Relaxed structures from a DFT study of interstitial Zn at the Ga core of the 90° Shockley partial in GaAs (F-43m)

They can include metastable forms and reference structures, such as a clean host or a free molecule. Learned potentials proposed many of the starting structures, and made any amorphous part.

The defect in the dipole's cell (As288Ga288Zn, charge +1, net moment 1 μB), relaxed in r2SCAN:
577
Lattice="19.6274 -19.6999 0.0151 21.968 19.6999 -0.0305 0 0 16.0337" pbc="T T T"
As 20.433 -16.824 0.017
Ga 22.712 -15.989 0.019
As 15.677 -13.534 0.017
As 22.619 -13.533 0.011
Ga 17.994 -12.71 0.016
Ga 24.89 -12.655 0.019
As 10.978 -10.258 0.023
As 17.965 -10.249 0.013
As 24.873 -10.219 0.009
Ga 13.312 -9.43 0.004
Ga 20.283 -9.431 0.011
Ga 27.177 -9.423 0.003
As 20.321 -6.973 0.011
As 27.201 -6.981 0.004
Ga 29.508 -6.195 0.016
Ga 8.59 -6.135 0.014
Ga 15.699 -6.145 0.006
Ga 22.638 -6.148 0.006
As 36.229 -3.786 -0.01
As 8.505 -3.675 0.011
As 15.829 -3.685 0.003
As 22.764 -3.69 0.002
As 29.565 -3.742 0.001
Ga 3.823 -2.865 0.014
Ga 18.191 -2.868 0.006
As 3.525 -0.407 0.033
As 18.543 -0.424 0.012
Ga 1.165 0.423 0.014
Ga 7.959 0.451 0.025
As 35.447 2.822 0.011
As 21.15 2.877 0.005
As 14.364 3.016 0.015
Ga 23.484 3.711 -0.005
Ga 37.755 3.707 -0.003
Ga 16.651 3.768 0.015
As 30.604 6.098 0.022
As 16.72 6.2 0.016
As 23.586 6.165 -0.001
Ga 12.144 7.008 -0.001
Ga 19.016 7.006 0.005
Ga 25.918 6.973 0
Ga 32.939 6.95 0.001
As 12.137 9.429 -0.004
As 19.028 9.449 0.007
As 25.948 9.435 -0.002
Ga 14.436 10.222 0.028
Ga 21.328 10.271 -0.002
Ga 28.273 10.252 0.006
As 21.287 12.723 -0.004
As 28.244 12.719 -0.008
Ga 16.691 13.477 -0.006
Ga 23.59 13.546 -0.009
As 23.487 16.001 -0.017
Ga 18.852 16.802 -0.013
Ga 30.598 3.609 0.065
As 14.406 12.655 0.061
Ga 31.879 -3.013 0.187
Ga 13.887 0.639 0.319
As 32.438 -0.625 0.679
Ga 11.666 0.6 1.418
As 34.71 -0.613 1.76
As 12.258 -3.597 1.888
As 28.777 -0.475 1.921
Ga 24.338 0.427 1.928
As 10.978 2.93 1.938
As 16.979 -16.82 2.021
Ga 19.278 -15.986 2.02
As 19.164 -13.533 2.016
As 26.042 -13.495 1.996
Ga 14.466 -12.752 2.021
Ga 21.465 -12.71 2.013
As 14.463 -10.268 2.016
As 21.434 -10.256 2.012
As 28.305 -10.25 2
Ga 30.614 -9.497 2.01
Ga 9.815 -9.4 2.03
Ga 16.795 -9.437 2.018
Ga 23.732 -9.422 2.015
As 30.604 -7.076 2.008
As 16.837 -6.967 2.023
As 23.764 -6.974 2.01
As 9.828 -6.905 2.015
Ga 19.173 -6.152 2.015
Ga 26.071 -6.171 2.006
Ga 12.181 -6.078 1.961
As 5.03 -3.673 2.026
As 19.305 -3.692 2.02
As 26.164 -3.717 1.995
Ga 35.104 -3.029 2.01
Ga 21.643 -2.854 2.001
Ga 28.471 -2.932 2
Ga 14.694 -2.814 1.992
As 21.981 -0.408 1.983
Ga 4.661 0.43 2.046
Ga 17.519 0.421 2.04
Ga 39.281 0.427 1.979
As 4.238 2.876 2
As 17.723 2.877 2.016
As 24.643 2.874 1.987
Ga 34.153 3.563 2.009
Ga 20.029 3.709 2.011
Ga 27.02 3.664 1.991
Ga 6.484 3.768 1.973
Ga 13.216 3.836 1.994
As 27.092 6.135 1.997
As 34.098 6.068 1.997
As 13.277 6.249 2.017
As 20.133 6.163 2.01
Ga 29.44 6.938 2.032
Ga 8.698 7.025 1.968
Ga 15.583 7 2.019
Ga 22.444 6.991 2.006
As 15.585 9.43 2.028
As 22.475 9.448 2.005
As 29.462 9.427 2.01
Ga 17.875 10.254 2.013
Ga 24.791 10.27 2.002
As 17.831 12.698 2.012
As 24.763 12.731 1.998
Ga 20.118 13.53 2
Ga 27.08 13.563 2.001
As 20.006 15.981 1.991
Ga 22.286 16.819 1.981
As 21.983 19.277 1.965
Ga 32.891 -6.299 2.108
Ga 7.347 -2.796 2.051
As 15.232 -0.402 2.073
As 7.045 -0.334 2.146
As 31.706 2.765 2.119
As 32.853 -3.874 2.213
Ga 31.031 0.382 2.396
As 11.8 -0.383 3.705
Ga 11.189 -2.771 3.933
As 38.068 -0.432 3.916
Ga 27.655 0.394 3.895
Ga 35.677 0.402 3.922
As 20.43 -16.825 4.021
Ga 22.714 -15.989 4.016
As 15.669 -13.549 4.02
As 22.61 -13.541 4.016
Ga 17.987 -12.72 4.016
Ga 24.896 -12.712 4.011
As 10.98 -10.27 4.027
As 17.964 -10.26 4.017
As 24.858 -10.27 4.013
Ga 27.155 -9.479 4.011
Ga 13.303 -9.403 4.014
Ga 20.28 -9.439 4.013
As 20.321 -6.981 4.014
As 27.154 -7.048 4.01
As 13.326 -6.912 3.997
Ga 29.463 -6.334 4.012
Ga 15.68 -6.12 4.027
Ga 22.633 -6.148 4.009
Ga 8.671 -6.015 4.023
As 29.454 -3.923 3.989
As 36.22 -3.758 4.043
As 15.786 -3.651 4.038
As 22.755 -3.694 4.002
As 8.7 -3.5 4.021
Ga 3.777 -2.88 4.011
Ga 18.17 -2.851 4.025
Ga 25.071 -2.874 3.993
As 3.439 -0.424 3.984
As 25.351 -0.423 3.969
Ga 1.115 0.42 3.989
Ga 20.896 0.427 4.022
As 28.154 2.821 4.017
As 35.408 2.85 4.001
As 14.295 2.876 3.977
As 21.161 2.877 4.009
As 7.574 3.002 3.994
Ga 16.592 3.697 4.014
Ga 23.498 3.705 3.997
Ga 37.742 3.691 3.984
Ga 9.853 3.816 3.953
As 16.687 6.148 4.02
As 9.848 6.239 3.962
As 23.601 6.165 4.003
Ga 32.94 6.934 4.011
Ga 12.137 7.029 4.014
Ga 18.988 6.974 4.013
Ga 25.934 6.983 4
As 12.129 9.449 4.016
As 19.01 9.423 4.014
As 25.972 9.453 4.001
Ga 14.44 10.203 4.039
Ga 21.31 10.255 4.008
Ga 28.303 10.291 4.007
As 21.268 12.708 4.005
As 28.306 12.778 3.997
Ga 16.682 13.495 4.023
Ga 23.569 13.53 3.997
As 23.452 15.984 3.989
Ga 18.839 16.817 3.987
As 18.552 -0.408 4.071
Ga 14.091 0.407 4.061
Ga 30.575 3.608 4.116
As 30.596 6.095 4.062
As 14.418 12.625 4.074
Ga 31.669 -3.049 4.212
Ga 8.07 0.611 4.238
As 31.146 -0.644 4.684
Ga 10.293 0.595 5.319
As 28.86 -0.634 5.749
Ga 39.209 0.412 5.942
As 10.94 2.908 5.933
As 21.935 19.277 5.94
As 16.944 -16.829 6.023
Ga 19.249 -15.997 6.018
As 19.147 -13.541 6.023
As 26.033 -13.499 6.028
Ga 14.503 -12.714 6.027
Ga 21.45 -12.718 6.017
As 21.42 -10.264 6.02
As 28.305 -10.271 6.016
As 14.483 -10.244 6.013
Ga 30.606 -9.485 6.036
Ga 9.818 -9.409 6.031
Ga 16.811 -9.43 6.021
Ga 23.718 -9.435 6.01
As 30.596 -7.061 6.039
As 16.852 -6.968 6.017
As 23.745 -6.989 6.014
As 9.827 -6.912 6.025
Ga 19.185 -6.154 6.019
Ga 26.051 -6.203 6.012
Ga 12.173 -6.071 6.018
As 26.116 -3.758 6.004
As 4.991 -3.709 6.006
As 19.319 -3.698 6.015
As 12.231 -3.577 6.024
Ga 28.417 -3.035 5.974
Ga 21.656 -2.861 6.012
Ga 35.055 -2.922 6.032
Ga 7.293 -2.825 5.99
As 34.751 -0.464 5.976
As 6.736 -0.41 6.017
As 21.998 -0.416 6.018
Ga 4.452 0.418 6.019
Ga 24.317 0.436 5.995
As 4.213 2.878 6.008
As 17.705 2.872 6.023
As 24.628 2.881 6.008
Ga 13.224 3.727 5.975
Ga 20.028 3.697 6.012
Ga 26.988 3.691 5.997
Ga 34.23 3.676 6.045
Ga 6.465 3.767 6.003
As 34.152 6.142 6.014
As 13.259 6.168 6.001
As 20.127 6.153 6.015
As 27.083 6.153 6.011
Ga 8.701 6.994 5.982
Ga 15.56 6.97 6.023
Ga 22.442 6.978 6.007
Ga 29.427 6.962 6.045
As 15.571 9.407 6.042
As 22.469 9.434 6.009
As 29.458 9.441 6.019
Ga 17.865 10.235 6.017
Ga 24.785 10.251 6.004
As 17.826 12.679 6.02
As 24.747 12.71 5.998
Ga 20.106 13.531 6.006
Ga 27.061 13.535 5.992
As 19.991 15.985 5.997
Ga 22.269 16.82 5.987
Ga 32.892 -6.287 6.085
Ga 14.649 -2.809 6.067
Ga 17.391 0.425 6.07
As 31.898 2.827 6.124
As 32.849 -3.863 6.151
As 15.011 -0.361 6.171
Ga 32.471 0.43 6.406
As 10.14 -0.417 7.639
Ga 10.803 -2.814 7.926
As 25.507 -0.424 7.937
Ga 27.905 0.406 7.883
Ga 9.808 3.749 7.914
As 20.407 -16.827 8.022
Ga 22.687 -15.986 8.013
As 15.673 -13.541 8.035
As 22.603 -13.533 8.02
Ga 17.989 -12.714 8.033
Ga 24.876 -12.664 8.006
As 10.981 -10.265 8.039
As 17.963 -10.253 8.031
As 24.86 -10.23 8.016
Ga 13.313 -9.433 8.022
Ga 20.28 -9.434 8.027
Ga 27.165 -9.444 8.01
As 13.356 -6.956 7.997
As 20.319 -6.975 8.028
As 27.18 -7.006 8.018
Ga 15.703 -6.152 8.027
Ga 29.48 -6.224 8.033
Ga 8.587 -6.141 8.026
Ga 22.635 -6.15 8.023
As 29.517 -3.787 8.015
As 36.202 -3.766 8.026
As 8.488 -3.678 8.014
As 15.837 -3.691 8.025
As 22.761 -3.691 8.02
Ga 3.784 -2.884 8.014
Ga 18.202 -2.87 8.026
Ga 25.083 -2.864 8.009
As 3.367 -0.437 8.011
As 18.567 -0.426 8.024
As 38.197 -0.435 7.987
Ga 1.048 0.412 8.002
Ga 7.833 0.408 8.004
Ga 20.884 0.427 8.006
Ga 35.869 0.351 7.999
As 28.192 2.848 7.977
As 35.435 2.811 8.029
As 7.577 2.88 7.999
As 21.154 2.875 8.018
As 14.365 3.027 8.023
Ga 23.488 3.708 8.011
Ga 37.738 3.697 8.015
Ga 16.668 3.77 8.031
As 30.604 6.095 8.043
As 9.841 6.181 7.989
As 16.712 6.197 8.03
As 23.588 6.162 8.016
Ga 32.942 6.941 8.023
Ga 12.136 6.977 8.001
Ga 19.012 7.001 8.021
Ga 25.92 6.969 8.017
As 12.129 9.405 8.012
As 19.019 9.443 8.022
As 25.947 9.43 8.014
Ga 14.425 10.215 8.045
Ga 28.273 10.246 8.024
Ga 21.319 10.264 8.012
As 21.271 12.715 8.009
As 28.24 12.712 8.006
Ga 16.672 13.493 8.017
Ga 23.572 13.532 8.002
As 23.454 15.985 7.991
Ga 18.83 16.806 8.004
Ga 30.598 3.607 8.09
As 14.394 12.65 8.083
Ga 31.803 -3.01 8.179
Ga 14.105 0.633 8.239
As 32.286 -0.66 8.577
Ga 11.813 0.551 9.09
As 12.235 -3.589 9.884
As 34.678 -0.524 9.927
As 16.971 -16.826 10.038
Ga 19.266 -15.989 10.034
As 19.161 -13.535 10.033
As 26.019 -13.474 10
Ga 14.466 -12.757 10.041
Ga 21.46 -12.711 10.028
As 14.465 -10.271 10.033
As 21.43 -10.258 10.028
As 28.302 -10.252 10.01
Ga 30.614 -9.496 10.021
Ga 9.816 -9.411 10.045
Ga 16.796 -9.44 10.038
Ga 23.728 -9.427 10.027
As 30.606 -7.075 10.022
As 16.839 -6.969 10.044
As 23.76 -6.979 10.026
As 9.826 -6.915 10.024
Ga 19.176 -6.154 10.036
Ga 26.065 -6.176 10.02
Ga 12.176 -6.082 9.965
As 4.99 -3.697 10.033
As 19.309 -3.693 10.042
As 26.156 -3.723 10.016
Ga 21.648 -2.855 10.023
Ga 28.46 -2.937 10.018
Ga 35.103 -2.921 10.041
Ga 7.301 -2.843 10.043
Ga 14.688 -2.835 10.011
As 28.754 -0.481 9.964
As 6.799 -0.401 10.033
As 21.982 -0.409 10.01
Ga 4.473 0.423 9.995
Ga 24.34 0.424 9.951
Ga 39.277 0.418 10.003
As 4.198 2.881 10.002
As 10.946 2.915 9.954
As 17.734 2.879 10.033
As 24.645 2.871 10.005
Ga 34.168 3.546 10.041
Ga 20.042 3.71 10.026
Ga 27.022 3.661 10.01
Ga 6.432 3.8 9.954
Ga 13.262 3.796 10.044
As 27.093 6.132 10.015
As 34.102 6.056 10.02
As 13.253 6.218 10.033
As 20.134 6.162 10.024
Ga 8.683 7.022 9.966
Ga 15.571 6.983 10.036
Ga 22.445 6.988 10.02
As 15.572 9.418 10.045
As 22.47 9.443 10.019
As 29.462 9.421 10.028
Ga 17.866 10.247 10.027
Ga 24.785 10.261 10.016
As 17.823 12.693 10.024
As 24.748 12.72 10.01
Ga 20.11 13.526 10.015
Ga 27.062 13.543 10.01
As 19.998 15.976 10.004
Ga 22.275 16.814 9.997
As 21.969 19.273 9.998
Ga 32.886 -6.259 10.121
As 15.27 -0.416 10.087
Ga 17.561 0.424 10.055
As 31.717 2.745 10.133
Ga 29.442 6.93 10.054
As 32.857 -3.833 10.203
Ga 31.027 0.359 10.375
Ga 10.041 0.908 11.245
As 11.919 -0.507 11.709
Ga 27.641 0.398 11.924
Ga 35.825 0.4 11.906
As 20.426 -16.824 12.039
Ga 22.706 -15.985 12.035
As 15.68 -13.542 12.04
As 22.607 -13.537 12.034
Ga 17.995 -12.716 12.037
Ga 24.889 -12.703 12.031
As 10.98 -10.272 12.044
As 17.969 -10.258 12.037
As 24.857 -10.263 12.03
Ga 27.154 -9.471 12.021
Ga 13.302 -9.403 12.027
Ga 20.284 -9.438 12.034
As 20.324 -6.982 12.034
As 27.157 -7.042 12.024
As 13.322 -6.91 12.008
Ga 29.466 -6.326 12.023
Ga 22.636 -6.151 12.029
Ga 15.678 -6.12 12.045
Ga 8.662 -6.045 12.031
As 29.465 -3.916 12.005
As 36.237 -3.751 12.039
As 22.757 -3.697 12.025
As 8.667 -3.522 12.018
Ga 3.777 -2.88 12.033
Ga 11.141 -2.884 11.964
Ga 25.073 -2.877 12.017
Ga 18.169 -2.849 12.043
As 3.441 -0.421 12.029
As 25.342 -0.425 11.997
As 38.182 -0.429 12.001
Ga 1.118 0.421 12.022
Ga 20.887 0.428 12.046
Ga 7.749 0.694 11.986
As 28.155 2.821 12.037
As 35.436 2.844 12.035
As 14.321 2.912 12.035
As 21.163 2.877 12.028
As 7.501 3.107 12.016
Ga 16.631 3.715 12.038
Ga 23.499 3.705 12.014
Ga 37.751 3.699 12.009
Ga 9.802 3.896 12.037
As 16.692 6.16 12.038
As 23.6 6.165 12.019
As 9.839 6.297 11.986
Ga 32.943 6.93 12.026
Ga 12.15 7.042 12.036
Ga 18.996 6.979 12.027
Ga 25.933 6.982 12.016
As 19.013 9.427 12.026
As 12.131 9.46 12.029
As 25.969 9.452 12.016
Ga 21.313 10.257 12.023
Ga 28.3 10.285 12.024
As 21.27 12.71 12.019
As 28.296 12.773 12.01
Ga 16.688 13.506 12.035
Ga 23.571 13.531 12.014
As 23.453 15.985 12.004
Ga 18.861 16.819 12.013
As 15.782 -3.647 12.061
As 18.536 -0.405 12.109
Ga 14.203 0.466 12.072
Ga 30.585 3.587 12.128
As 30.601 6.081 12.082
Ga 14.442 10.219 12.054
As 14.42 12.644 12.082
Ga 31.682 -3.039 12.214
As 31.181 -0.636 12.722
As 28.879 -0.62 13.763
Zn 11.037 0.568 13.823
As 34.83 -0.465 13.943
As 16.966 -16.823 14.049
Ga 19.267 -15.991 14.046
As 19.159 -13.536 14.045
Ga 14.506 -12.709 14.041
Ga 21.46 -12.715 14.044
As 21.428 -10.261 14.04
As 14.483 -10.24 14.029
As 28.307 -10.237 14.031
Ga 9.815 -9.41 14.045
Ga 16.811 -9.427 14.038
Ga 23.726 -9.433 14.034
As 16.851 -6.965 14.034
As 23.754 -6.986 14.034
As 9.822 -6.913 14.042
Ga 19.184 -6.153 14.036
Ga 26.061 -6.197 14.03
Ga 12.172 -6.085 14.037
As 26.135 -3.753 14.025
As 5.015 -3.685 14.026
As 19.316 -3.697 14.034
Ga 28.437 -3.019 13.989
Ga 21.652 -2.862 14.03
Ga 35.091 -2.927 14.03
Ga 7.332 -2.825 14.011
As 6.907 -0.366 14.01
As 21.987 -0.416 14.041
Ga 4.559 0.43 14.02
Ga 24.303 0.439 14.016
Ga 39.31 0.425 13.991
As 4.218 2.883 14.028
As 17.71 2.873 14.049
As 24.626 2.883 14.026
As 10.956 2.971 13.962
Ga 20.032 3.7 14.031
Ga 26.987 3.695 14.012
Ga 13.241 3.784 14.034
As 34.155 6.148 14.033
As 13.274 6.211 14.027
As 20.13 6.157 14.032
As 27.08 6.156 14.028
Ga 8.696 7.034 14.023
Ga 15.578 6.99 14.046
Ga 22.445 6.983 14.023
As 22.474 9.441 14.025
As 29.456 9.439 14.035
Ga 17.877 10.241 14.032
Ga 24.79 10.26 14.021
As 17.841 12.681 14.027
As 24.758 12.723 14.015
Ga 20.122 13.532 14.026
Ga 27.074 13.551 14.012
As 20.015 15.984 14.018
Ga 22.295 16.822 14.016
As 22.017 19.283 14.01
As 26.032 -13.465 14.057
Ga 30.613 -9.467 14.054
As 30.607 -7.043 14.051
Ga 32.904 -6.272 14.1
As 12.227 -3.594 14.057
Ga 14.64 -2.789 14.081
Ga 17.345 0.43 14.106
As 31.92 2.813 14.15
Ga 34.248 3.684 14.054
Ga 6.447 3.808 14.085
Ga 29.427 6.959 14.057
As 15.581 9.424 14.055
As 32.874 -3.843 14.16
As 14.933 -0.331 14.246
Ga 32.586 0.428 14.418
As 10.237 -0.451 15.813
As 25.504 -0.422 15.949
Ga 27.899 0.412 15.887
Ga 35.933 0.382 15.922
As 13.354 -6.956 16.02
Ga 25.086 -2.862 16.022
Ga 10.829 -2.837 15.99
As 38.236 -0.435 15.999
Ga 20.864 0.43 16.022
As 7.638 2.913 16.022
As 28.191 2.852 15.991
Ga 9.883 3.798 15.997
As 9.848 6.225 16.005
